Relaxed structures: AuCo on amorphous HfO2

The learned potential PET-MAD made the oxide and the electrode by melting and quenching. DFT then relaxed the atoms toward forces of 0.1 eV/Å.

A periodic stack of oxide and electrode (Au43Co43Hf42O84), relaxed in r2SCAN:
212
Lattice="10.5 0 0 0 10.5 0 0 0 27.0989" pbc="T T T"
Hf 6.182 3.997 0.016
Hf 4.728 10.197 0.014
Hf 1.412 1.379 0.27
O 8.029 5.207 0.532
Hf 0.07 8.556 0.596
Hf 7.936 1.173 0.721
O 9.892 1.963 0.777
O 5.942 2.158 0.969
O 1.313 10.05 1.218
O 0.065 4.584 1.333
O 9.056 9.81 1.418
O 1.635 7.58 1.5
O 6.464 10.283 1.524
O 7.101 7.323 1.681
O 2.569 5.236 1.776
O 4.049 9.39 1.794
O 5.815 4.659 1.962
O 9.783 7.263 2.065
O 1.533 2.198 2.172
O 7.999 3.026 2.222
Hf 10.037 3.03 2.645
Hf 7.62 5.38 2.572
Hf 0.943 5.94 2.663
Hf 8.325 8.51 2.807
Hf 2.359 9.014 2.799
Hf 5.731 2.844 2.935
O 4.188 1.293 3.023
Hf 5.415 10.179 3.241
O 9.454 4.916 3.545
O 1.655 0.074 3.939
Hf 2.494 2.13 3.87
O 6.571 1.36 4.017
O 1.237 3.911 4.024
O 1.508 7.478 4.035
O 9.52 1.735 4.096
O 7.839 6.763 4.066
O 4.181 3.436 4.221
O 7.008 9.274 4.173
O 4.043 8.949 4.289
O 7.003 4.188 4.436
O 9.687 9.054 4.492
Hf 0.025 0.382 5.22
Hf 8.667 5.505 5.425
Hf 7.705 2.277 5.473
O 4.909 6.174 5.62
O 1.352 1.914 5.673
O 0.197 5.761 5.745
Hf 0.471 7.789 5.769
Hf 4.775 4.234 5.964
Hf 4.277 7.948 6.003
Hf 7.8 9.072 6.045
O 9.214 3.591 6.071
Hf 0.939 3.877 6.08
O 8.479 0.475 6.165
O 2.849 4.168 6.449
O 8.886 7.386 6.38
O 6.113 2.797 6.492
O 2.36 7.929 6.635
O 5.929 8.857 6.585
O 0.462 9.62 6.735
Co 1.583 8.893 8.063
Au 5.72 4.98 8.771
Au 8.181 3.729 8.852
Au 0.198 4.805 8.865
Au 2.972 4.875 8.902
Au 4.45 2.399 9.126
Au 5.707 7.712 9.191
Au 8.213 6.361 9.347
Au 8.283 9.029 9.324
Au 5.823 10.463 9.276
Au 3.096 10.457 9.452
Au 8.326 1.188 9.677
Au 1.652 2.384 9.679
Au 3.022 7.56 9.703
Au 0.221 7.531 9.844
Au 0.335 10.409 9.926
Co 9.879 3.021 10.827
Au 4.485 4.361 11.195
Au 1.526 4.795 11.289
Au 6.046 1.765 11.411
Au 7.564 4.167 11.538
Au 6.5 6.819 11.745
Au 4.847 9.079 11.782
Co 9.18 6.557 11.903
Au 2.095 9.121 11.974
Au 3.04 1.23 12.088
Co 9.449 1.172 12.086
Au 7.494 9.836 12.056
Co 10.007 9.001 12.226
Co 0.903 2.599 12.545
Au 3.519 6.606 12.528
Co 0.879 6.961 12.477
Co 9.723 4.27 12.869
Co 3.044 3.528 13.227
Co 0.776 0.37 13.309
Au 5.639 3.628 13.508
Co 8.336 7.939 13.523
Co 7.612 1.443 13.626
Co 7.811 5.652 13.699
Au 5.137 0.555 13.772
Co 1.31 4.762 13.822
Co 9.205 10.172 14.129
Co 9.82 2.047 14.173
Co 10.012 6.373 14.161
Co 8.032 3.539 14.415
Au 5.861 7.241 14.427
Co 0.575 8.662 14.388
Au 3.469 8.72 14.501
Co 1.81 6.753 14.7
Co 2.672 0.654 14.773
Co 1.489 2.567 14.826
Au 3.928 5.273 15.04
Co 3.904 2.63 15.151
Co 10.099 4.186 15.25
Au 6.94 9.697 15.412
Co 6.373 2.267 15.523
Co 0.428 0.289 15.622
Co 9.109 8.089 15.637
Co 6.482 4.833 15.73
Co 8.533 1.229 15.902
Co 8.536 5.801 15.907
Co 1.737 4.525 16.117
Co 4.606 0.671 16.248
Co 0.325 6.382 16.333
Co 10.419 2.369 16.65
Co 2.486 9.825 16.63
Co 8.144 3.393 16.696
Co 6.978 7.245 16.701
Co 2.513 7.286 16.817
Co 0.582 8.601 16.939
Au 4.744 8.627 17.101
Co 9.09 9.899 17.055
Au 2.49 2.078 17.224
Au 5.026 3.337 17.533
Au 4.819 6.023 17.639
Au 6.662 1.16 17.827
Co 7.341 5.21 17.908
Au 10.111 4.56 18.034
Au 9.11 7.278 18.178
Au 0.717 0.295 18.321
Au 2.541 4.652 18.464
Au 7.097 9.091 18.514
Co 1.101 6.769 18.606
Au 4.166 0.295 18.697
Au 9.083 1.946 18.754
Co 2.26 8.733 18.759
O 7.199 5.248 19.744
O 2.805 2.115 20.498
O 0.719 6.402 20.452
Hf 7.213 7.071 20.633
O 5.28 7.289 20.843
O 2.381 8.748 20.81
Hf 2.035 0.36 20.933
O 7.732 1.636 21.007
O 9.501 3.993 20.974
Hf 7.562 3.751 21.134
O 0.042 10.186 21.134
O 4.163 10.486 21.133
O 5.485 3.059 21.233
O 8.905 8.147 21.166
Hf 0.402 8.153 21.334
O 6.666 9.646 21.282
Hf 0.714 4.668 21.51
Hf 5.854 1.037 21.744
O 2.863 4.995 21.717
Hf 4.359 8.603 21.868
Hf 8.575 10.225 21.938
Hf 3.572 3.124 21.974
O 7.399 5.819 22.175
O 1.308 2.877 22.352
O 1.929 0.248 23.009
O 9.462 1.169 23.238
O 4.448 1.702 23.204
O 7.645 3.56 23.152
O 0.715 5.646 23.273
O 0.548 8.219 23.332
O 7.015 0.706 23.376
O 3.13 7.798 23.431
O 4.894 5.905 23.617
O 5.301 9.028 23.62
O 8.576 9.143 23.604
Hf 2.832 5.646 23.665
Hf 0.647 1.8 23.88
Hf 6.814 5.318 24.023
O 3.116 3.683 24.112
Hf 1.943 9.307 24.525
Hf 7.998 2.151 24.567
O 6.903 7.374 24.634
Hf 7.02 9.566 24.704
Hf 10.155 6.953 24.794
O 9.862 2.988 24.901
O 6.063 3.396 25.009
Hf 4.753 7.508 25.044
O 8.605 5.525 25.147
Hf 4.353 2.31 25.19
O 1.085 0.512 25.462
O 5.58 0.697 25.575
O 3.148 6.245 25.621
O 0.906 8.246 25.838
O 3.546 9.106 25.79
O 8.102 0.437 25.939
O 0.543 5.664 26.053
O 5.833 5.825 26.167
O 9.053 7.939 26.315
O 5.986 8.639 26.447
O 7.922 2.935 26.529
O 1.358 3.236 26.518
Hf 9.743 4.142 26.592
O 4.135 3.778 26.734
O 3.365 1.215 26.789
Hf 7.372 7.003 26.781
Hf 2.455 4.874 26.976

A periodic stack of oxide and electrode (Au43Co43Hf42O84), relaxed in r2SCAN:
212
Lattice="10.5 0 0 0 10.5 0 0 0 26.8743" pbc="T T T"
O 3.814 3.812 0.038
O 9.906 0.147 0.117
Hf 3.064 1.875 0.222
O 1.81 5.902 0.3
O 8.718 3.421 0.484
Hf 5.647 10.337 0.508
Hf 6.747 2.882 0.569
Hf 6.06 6.978 0.674
O 1.686 8.466 0.83
O 4.497 8.624 0.78
O 4.225 6.204 1.035
O 7.175 8.863 0.962
O 9.986 5.448 1.176
O 4.984 1.77 1.301
O 9.787 8.235 1.317
Hf 0.172 3.56 1.556
O 2.491 0.409 1.656
Hf 0.429 10.003 1.703
O 2.244 2.992 1.882
O 7.574 6.198 1.883
Hf 0.764 6.851 1.894
Hf 3.764 4.513 2.093
O 5.767 4.038 2.179
O 0.094 1.623 2.325
O 7.427 2.257 2.548
O 5.588 10.308 2.579
Hf 8.168 8.226 2.666
O 9.04 10.119 2.764
O 1.2 4.972 2.987
O 5.805 7.746 3.013
Hf 4.136 8.967 2.98
O 2.434 7.577 3.127
Hf 2.215 1.488 3.438
Hf 5.62 1.735 3.424
Hf 7.428 4.509 3.353
O 9.323 3.646 3.543
O 9.769 7.121 3.543
Hf 8.955 1.355 3.721
O 3.851 2.93 3.715
O 4.029 5.57 3.784
O 1.132 10.149 3.822
O 3.872 0.467 4.276
O 7.777 8.584 4.634
O 7.09 0.859 4.652
O 6.201 3.565 4.679
O 7.487 5.979 4.733
O 1.024 2.326 4.792
Hf 0.609 4.227 4.795
O 4.176 8.386 4.941
Hf 2.783 6.852 4.986
Hf 5.977 7.334 5.123
Hf 4.355 4.162 5.393
O 9.454 0.431 5.467
Hf 9.28 6.995 5.476
O 0.949 7.643 5.508
O 2.309 4.926 5.587
Hf 0.566 9.651 5.758
O 9.886 5.204 5.96
O 4.675 6.09 6.089
Hf 7.671 10.017 6.207
Hf 4.016 0.638 6.411
O 3.924 2.551 6.423
O 2.283 10.155 6.508
O 6.71 8.179 6.746
O 9.38 8.639 6.691
O 5.842 0.129 6.881
Au 7.222 4.137 7.994
Au 9.083 2.179 8.273
Au 5.218 5.939 8.362
Co 2.767 10.008 8.403
Au 9.956 4.961 8.458
Co 9.264 8.05 8.607
Co 6.623 8.226 8.618
Au 0.268 10.445 8.646
Au 1.306 2.599 8.713
Co 5.199 10.209 8.696
Co 4.159 8.158 8.771
Au 1.495 7.753 8.926
Au 3.855 3.705 8.968
Au 7.945 10.371 9.168
Co 7.743 6.267 9.334
Au 6.038 2.065 9.366
Co 1.888 5.249 9.437
Co 3.477 1.269 9.677
Co 5.917 4.786 10.513
Co 9.773 6.498 10.509
Co 5.812 7.218 10.547
Co 3.651 9.509 10.483
Co 8.046 8.124 10.648
Au 8.383 3.716 10.659
Co 3.457 7.121 10.65
Co 0.479 4.13 10.805
Co 6.081 9.478 10.914
Au 10.055 1.369 11.016
Au 0.008 8.993 11.007
Co 2.317 2.847 11.075
Co 3.434 4.942 11.282
Co 1.4 6.361 11.362
Co 2.205 0.505 11.516
Co 4.686 2.998 11.483
Co 4.615 0.725 11.597
Au 7.194 1.391 11.748
Co 7.647 5.926 11.674
Co 2.222 8.521 12.169
Co 5.328 5.969 12.422
Co 4.57 8.316 12.39
Co 9.837 5.165 12.479
Co 9.237 7.371 12.63
Co 6.396 3.969 12.666
Co 6.789 7.877 12.656
Au 8.55 9.835 12.842
Co 0.84 2.445 12.873
Co 1.696 4.556 12.877
Co 3.123 6.509 13.026
Co 3.094 2.016 13.062
Co 5.875 10.086 13.297
Co 3.54 10.158 13.363
Co 5.336 1.958 13.485
Au 8.681 3.094 13.481
Co 4.058 4.131 13.513
Co 0.796 6.655 13.536
Au 0.717 10.289 13.488
Au 7.766 5.792 14.28
Co 2.159 3.296 14.76
Co 4.776 8.776 14.829
Au 7.593 0.968 14.896
Au 4.981 6.214 14.926
Au 2.296 8.261 14.881
Au 10.369 4.749 15.04
Co 2.396 5.549 15.017
Au 10.012 8.282 15.037
Au 7.288 8.477 15.094
Au 10.358 1.79 15.209
Co 5.041 0.572 15.307
Au 6.103 3.544 15.282
Au 2.491 0.822 15.379
Au 3.775 4.066 16.85
Au 9.096 6.55 17.206
Au 6.399 6.685 17.339
Au 3.63 9.361 17.264
Au 3.657 6.704 17.407
Au 6.533 1.466 17.475
Au 9.194 3.936 17.534
Au 1.23 5.336 17.506
Au 1.11 7.968 17.536
Au 1.297 2.697 17.611
Au 9.037 9.183 17.608
Au 6.306 9.337 17.558
Au 9.183 1.316 17.724
Au 3.89 1.525 17.686
Au 1.111 0.064 17.809
Au 6.455 4.093 17.878
O 2.99 0.943 20
O 7.365 4.627 20.038
O 0.009 6.23 19.953
O 7.804 8.007 20.408
Hf 8.536 6.23 20.476
Hf 1.535 2.178 20.556
O 5.722 10.113 20.725
O 1.969 4.084 20.863
O 10.219 1.86 21.107
Hf 4.351 0.793 21.408
O 4.834 2.933 21.427
Hf 1.141 5.924 21.543
Hf 6.516 4.106 21.742
Hf 7.111 9.201 21.798
O 9.173 9.874 21.912
O 3.203 6.03 22.032
O 7.159 5.958 22.181
O 9.676 5.962 22.242
O 2.503 1.946 22.388
O 3.262 9.665 22.387
O 8.095 3.203 22.505
Hf 3.309 3.917 22.548
Hf 9.114 1.284 22.631
O 1.289 7.737 22.598
O 7.13 0.693 22.724
O 5.494 8.024 22.877
Hf 3.439 7.754 23.123
O 1.154 4.675 23.304
O 5.179 4.712 23.333
Hf 10.228 8.809 23.319
O 4.715 0.988 23.498
O 8.136 8.248 23.508
Hf 9.414 4.49 23.57
O 0.623 0.134 23.722
O 10.016 2.611 24.049
Hf 6.805 6.895 24.027
Hf 2.968 0.229 24.141
Hf 6.414 0.91 24.636
O 3.191 3.562 24.562
O 7.795 5.111 24.594
O 8.683 0.438 24.709
O 2.846 6.307 24.837
O 3.115 8.836 24.892
O 10.086 8.489 25.233
Hf 4.986 4.526 25.328
Hf 0.015 1.274 25.429
O 6.126 2.833 25.394
Hf 1.658 4.755 25.365
O 10.173 5.194 25.354
O 6.455 9.551 25.428
O 5.282 6.673 25.517
O 1.928 0.855 25.772
O 4.38 0.673 25.962
O 7.762 7.22 26.086
Hf 8.484 9.264 26.108
O 0.937 3.014 26.554
Hf 8.566 5.409 26.6
Hf 3.058 7.494 26.562
O 7.191 0.993 26.813
O 6.51 4.902 26.816

A periodic stack of oxide and electrode (Au43Co43Hf42O84), relaxed in r2SCAN:
212
Lattice="10.5 0 0 0 10.5 0 0 0 26.6327" pbc="T T T"
O 5.429 3.398 0.011
Hf 1.194 0.277 0.345
O 0.623 8.855 0.361
Hf 4.757 5.382 0.528
O 9.382 0.365 0.606
O 3.013 7.212 0.573
O 6.978 5.249 0.699
O 9.26 7.116 0.734
O 7.37 8.934 0.701
Hf 7.9 3.509 0.759
Hf 3.881 2.507 1.132
O 5.542 0.962 1.208
Hf 0.992 7.073 1.235
O 5.366 7.014 1.635
O 1.957 3.144 1.685
O 9.826 3.218 1.731
Hf 7.409 7.069 1.672
O 2.605 9.88 1.715
Hf 4.204 8.701 1.894
O 4.345 4.333 2.168
O 0.796 0.777 2.313
O 7.569 2.445 2.466
Hf 9.333 1.164 2.55
O 0.57 5.626 2.567
O 0.336 8.161 2.998
O 4.172 1.981 3.079
O 7.842 0.02 3.197
Hf 6.062 1.148 3.214
O 7.695 5.457 3.311
Hf 0.83 3.706 3.394
O 7.28 7.959 3.386
O 5.013 9.766 3.409
O 2.99 7.994 3.459
Hf 1.462 9.762 3.525
O 9.773 2.352 4.206
Hf 4.06 3.783 4.164
O 2.408 4.947 4.202
Hf 10.282 6.66 4.361
O 6.126 2.937 4.476
Hf 8.153 3.817 4.527
O 10.146 10.357 4.455
O 2.098 2.57 4.598
O 10.018 4.706 4.731
O 4.871 5.711 4.702
Hf 6.752 6.523 4.893
Hf 7.977 9.334 4.909
Hf 3.041 6.745 4.987
O 2.649 10.383 5.076
O 6.352 0.439 5.207
O 8.776 7.489 5.307
Hf 4.654 9.57 5.482
O 1.181 7.086 5.583
O 6.331 8.38 5.725
O 7.412 5.002 5.919
Hf 9.704 1.225 6.017
O 8.067 2.409 6.138
O 4.21 3.032 6.114
Hf 2.694 1.607 6.22
O 3.807 7.991 6.282
Hf 6.009 2.054 6.401
O 8.637 10.214 6.59
O 4.476 0.61 6.788
O 0.863 1.619 7.054
Au 0.75 7.125 8.561
Au 2.213 4.681 8.697
Au 7.479 4.614 8.763
Au 3.644 7.238 8.832
Co 0.89 2.023 9.001
Au 10.116 4.584 8.964
Au 8.513 7.146 9.034
Au 4.827 4.771 9.138
Au 6.175 2.228 9.194
Au 3.454 2.269 9.208
Au 6.071 8.621 9.173
Au 0.869 9.852 9.176
Au 8.612 9.872 9.167
Au 3.565 9.961 9.197
Au 8.836 2.112 9.376
Au 6.498 6.248 10.848
Au 5.396 0.359 11.032
Co 1.98 1.198 10.964
Co 0.344 3.043 11.002
Au 1.812 7.672 10.986
Co 10.253 0.737 11.072
Co 10.02 8.88 11.249
Co 4.51 7.985 11.262
Au 9.777 6.242 11.425
Au 2.03 4.96 11.491
Au 7.471 9.151 11.651
Au 8.312 3.956 11.792
Co 3.006 9.749 11.773
Au 5.312 3.1 11.86
Au 7.49 1.437 12.618
Co 3.631 1.303 12.668
Au 4.372 5.613 12.657
Co 1.862 2.781 12.771
Co 9.998 2.123 12.922
Co 0.914 8.94 13.132
Co 5.002 9.322 13.086
Co 9.523 10.305 13.062
Co 1.209 0.673 13.155
Co 0.109 4.306 13.169
Co 3.145 7.787 13.175
Co 9.179 7.949 13.307
Au 6.58 7.255 13.426
Au 0.899 6.603 13.853
Au 6.59 4.525 13.97
Co 8.845 5.766 13.972
Co 2.947 9.923 14.038
Co 2.418 4.49 14.201
Co 4.5 3.125 14.422
Co 4.938 0.647 14.533
Co 8.935 3.452 14.497
Au 7.309 9.867 14.565
Co 2.808 1.687 14.777
Co 0.69 2.629 15.049
Co 10.009 9.174 15.049
Co 9.447 1.086 15.056
Co 4.397 5.311 15.286
Au 4.566 7.933 15.283
Au 6.967 2.045 15.43
Co 1.134 0.212 15.452
Co 1.847 8.426 15.453
Au 8.017 7.445 15.82
Au 0.141 5.02 15.879
Co 2.473 6.269 15.923
Co 3.007 3.65 16.248
Co 7.839 4.815 16.166
Co 3.508 10.216 16.156
Co 4.538 1.836 16.499
Co 5.553 3.916 16.548
Co 9.171 2.97 16.711
Co 2.341 1.586 17.074
Co 0.141 1.404 17.157
Au 10.312 7.658 17.213
Au 8.791 10.067 17.225
Au 6.19 9.124 17.331
Au 5.979 6.341 17.389
Co 1.195 3.489 17.686
Co 3.685 5.212 17.782
Au 1.496 9.713 17.811
Au 3.535 7.826 17.887
Co 1.52 6.031 18.026
Au 6.497 1.351 18.088
Au 9.642 5.008 18.443
Co 3.624 2.955 18.52
Au 4.146 0 18.591
Au 7.124 4.052 18.552
Au 9.031 1.802 19.031
O 3.785 4.575 19.679
O 1.388 6.511 19.904
O 1.072 10.32 19.981
Hf 1.803 4.525 20.117
O 3.959 1.821 20.2
O 9.27 8.159 20.349
Hf 0.858 8.389 20.543
O 4.907 7.302 20.737
O 1.252 2.626 20.797
Hf 5.297 5.365 20.835
O 7.982 1.014 20.916
O 6.357 3.412 20.895
Hf 2.332 0.926 21.073
Hf 5.88 1.366 21.184
O 6.204 9.811 21.369
O 9.7 4.36 21.496
Hf 8.357 9.555 21.51
O 7.176 5.631 21.676
Hf 9.153 6.441 21.678
O 2.407 9.04 21.825
Hf 4.521 8.837 21.873
O 2.084 4.657 22.18
O 0.388 7.256 22.242
O 4.108 0.492 22.343
O 10.178 9.725 22.334
Hf 7.839 3.685 22.379
O 7.836 7.88 22.583
Hf 0.617 3.24 22.695
O 4.661 5.398 22.679
O 1.706 1.464 23.013
O 6.636 2.024 22.971
O 9.317 2.487 23.419
O 8.891 5.557 23.511
O 5.089 8.134 23.637
Hf 6.541 6.519 23.68
Hf 0.885 8.723 23.673
O 6.779 4.397 24.022
Hf 3.048 4.997 24.026
O 3.959 3.008 24.095
O 2.33 6.941 24.218
Hf 3.282 1.023 24.274
O 1.255 3.991 24.46
O 2.633 9.57 24.635
Hf 5.844 2.763 24.71
O 10.053 7.743 24.785
O 5.214 0.787 24.893
O 0.078 10.246 25.001
O 7.976 10.18 25.019
Hf 9.264 1.343 25.089
O 4.772 6.102 25.19
O 7.497 7.018 25.33
Hf 3.731 7.92 25.276
Hf 9.247 5.972 25.421
O 0.428 1.981 26.029
O 7.479 2.005 25.998
O 9.253 4.019 25.988
Hf 9.164 8.958 26.22
O 2.905 1.33 26.323
O 3.039 4.395 26.319
Hf 6.351 10.414 26.332
O 0.63 5.791 26.381
Hf 0.998 3.822 26.599
O 4.791 9.13 26.555

A periodic stack of oxide and electrode (Au43Co43Hf42O84), relaxed in r2SCAN:
212
Lattice="10.5 0 0 0 10.5 0 0 0 26.9059" pbc="T T T"
Hf 6.021 1.539 0.097
Hf 8.567 4.481 0.091
Hf 3.559 8.853 0.196
Hf 8.636 9.376 0.298
O 2.333 0.124 0.635
Hf 6.093 6.678 0.619
O 10.165 8.081 0.58
O 4.961 4.867 0.863
O 2.282 5.328 0.999
O 4.867 10.32 1.024
O 7.622 0.596 1.204
O 10.321 5.177 1.333
O 7.11 8.501 1.396
O 0.414 2.226 1.505
O 3.024 2.913 1.489
O 7.69 5.804 1.509
O 2.067 7.819 1.502
O 4.515 7.625 1.562
O 9.864 10.214 1.937
O 5.365 2.07 1.987
O 8.436 3.458 1.994
Hf 1.258 3.947 2.222
Hf 3.394 0.902 2.303
Hf 9.071 1.59 2.462
Hf 4.645 3.838 2.647
Hf 0.52 8.657 2.601
Hf 6.432 10.053 2.613
Hf 3.389 6.757 3.025
Hf 8.819 5.447 3.083
O 2.02 10.077 3.13
O 9.612 7.279 3.214
O 2.812 4.602 3.443
O 5.219 5.666 3.351
O 7.487 1.064 3.6
O 4.724 10.449 3.629
O 10.284 4.091 3.841
O 2.559 1.952 3.947
O 1.717 7.177 4.092
O 9.947 1.423 4.417
O 4.383 7.84 4.361
O 7.109 9.2 4.359
O 4.991 3.232 4.604
O 7.684 6.214 4.597
O 10.495 9.309 4.563
Hf 1.433 0.281 4.918
Hf 8.929 7.964 5.128
Hf 5.607 6.238 5.347
Hf 7.962 0.484 5.474
Hf 2.956 3.457 5.45
Hf 4.926 9.473 5.458
Hf 10.145 3.084 5.651
O 3.577 5.564 5.737
O 3.016 9.969 5.868
O 8.161 2.527 6.026
O 1.197 4.512 5.972
Hf 1.61 6.463 5.962
O 6.078 0.683 6.111
O 1.289 2.016 6.112
O 10.168 6.787 6.065
Hf 5.918 2.837 6.368
O 5.817 7.912 6.443
O 8.664 9.441 6.471
O 6.247 4.783 6.576
O 4.021 2.826 6.959
Au 2.121 9.153 7.886
Au 7.349 8.139 8.34
Au 1.205 1.34 8.479
Au 3.355 6.421 8.458
Au 0.747 4.239 8.681
Au 9.123 2.52 8.762
Au 8.656 5.548 8.783
Au 5.888 5.128 8.881
Au 0.677 6.985 8.884
Au 6.433 2.18 9.255
Au 3.362 3.661 9.371
Au 8.387 10.45 9.547
Co 0.388 9.453 9.716
Au 5.418 10.081 9.652
Co 2.939 0.246 10.017
Co 5.58 7.516 9.999
Co 9.054 7.893 10.233
Au 3.102 8.157 10.584
Co 10.479 1.131 10.655
Co 8.296 3.819 10.839
Co 4.315 1.86 10.929
Co 1.792 5.424 10.9
Co 4.311 5.751 10.877
Co 9.934 5.764 11.034
Co 0.207 3.499 11.114
Co 5.699 3.758 11.141
Co 2.043 1.997 11.3
Au 7.187 6.081 11.41
Co 0.633 7.761 11.426
Au 7.173 8.952 11.748
Co 9.75 9.687 11.727
Co 1.571 9.998 11.67
Au 6.725 1.219 11.94
Co 3.337 3.798 11.945
Co 9.064 2.171 12.276
Au 4.195 10.311 12.416
Co 9.211 7.446 12.631
Au 4.949 7.627 12.712
Co 2.987 5.925 12.776
Co 0.536 1.155 12.931
Co 7.195 3.723 12.893
Co 9.429 4.397 12.863
Co 5.163 5.022 12.995
Co 0.673 6.022 13.001
Co 1.251 3.558 13.148
Co 2.203 8.026 13.157
Co 5.019 2.676 13.25
Co 2.83 1.821 13.593
Co 0.141 8.904 13.751
Au 8.644 0.086 13.882
Co 2.084 10.155 13.903
Au 7.771 5.953 14.165
Co 3.367 4.113 14.274
Co 9.875 2.548 14.431
Co 7.534 2.267 14.511
Au 6.973 8.529 14.644
Au 5.699 0.508 14.679
Co 0.258 4.677 14.889
Co 10.176 6.917 14.874
Co 5.869 3.93 14.96
Au 3.96 8.85 15.123
Co 0.424 0.474 15.2
Au 2.245 6.313 15.237
Au 5.148 6.386 15.242
Co 1.57 2.664 15.359
Co 4.141 2.346 15.527
Co 1.356 8.725 15.717
Co 2.703 0.621 15.789
Au 8.433 4.104 16.002
Au 9.325 8.927 16.206
Au 7.188 0.086 17.018
Au 9.484 1.688 16.958
Au 4.057 4.537 16.983
Au 6.26 2.679 17.251
Au 5.865 8.218 17.346
Au 0.502 4.034 17.446
Au 9.332 6.35 17.393
Au 4.554 0.446 17.603
Au 6.583 5.56 17.575
Au 1.189 0.095 17.792
Au 2.634 2.405 17.823
Au 3.138 8.566 17.802
Au 2.145 6.083 18.075
Co 0.542 8.126 18.072
Au 8.448 3.737 18.72
Au 9.139 10.039 18.766
O 5.298 6.358 19.988
O 0.359 7.658 19.957
Hf 1.28 9.41 20.425
O 3.339 3.546 20.46
O 3.213 8.99 20.469
O 9.563 3.005 20.649
Hf 3.604 5.46 20.644
O 4.726 0.99 20.885
O 1.259 0.96 21.013
O 8.524 6.053 21.044
O 6.504 8.58 21.024
O 9.75 9.767 21.109
O 7.865 0.871 21.178
O 6.769 3.654 21.43
Hf 2.961 1.979 21.547
Hf 6.534 6.559 21.488
O 1.979 5.997 21.56
Hf 4.712 9.518 21.594
Hf 9.813 1.306 21.689
Hf 0.196 6.863 21.774
Hf 6.282 1.779 21.946
Hf 8.661 4.237 21.93
O 4.878 5.489 22.302
Hf 8.086 9.37 22.27
O 1.308 8.522 22.42
O 3.218 0.236 22.832
O 4.476 2.567 23.05
O 10.247 5.202 23.018
O 6.199 10.375 22.957
O 9.318 7.822 23.055
O 1.921 2.721 23.206
O 9.566 2.711 23.245
O 7.386 5.301 23.336
O 4.26 8.446 23.267
O 6.827 7.809 23.37
O 8.947 0.267 23.453
Hf 5.62 4.243 23.7
O 6.932 2.545 23.789
Hf 2.447 9.082 23.98
Hf 0.668 3.885 24.319
Hf 8.321 6.74 24.524
Hf 3.277 1.483 24.553
Hf 5.897 9.132 24.695
O 1.574 0.28 24.874
Hf 8.463 1.713 24.851
O 4.479 4.911 25.073
O 4.039 10.094 25.28
O 1.759 5.168 25.435
O 6.823 0.301 25.584
O 7.843 8.375 25.608
O 9.891 3.092 25.743
O 9.748 5.888 25.749
O 2.155 7.999 25.726
O 2.002 2.655 25.793
O 4.513 2.359 25.951
O 7.161 5.66 25.979
O 5.147 7.874 26.093
O 9.561 0.441 26.18
O 7.436 2.842 26.423
Hf 3.375 4.184 26.504
Hf 0.865 1.168 26.647
Hf 0.953 6.561 26.835
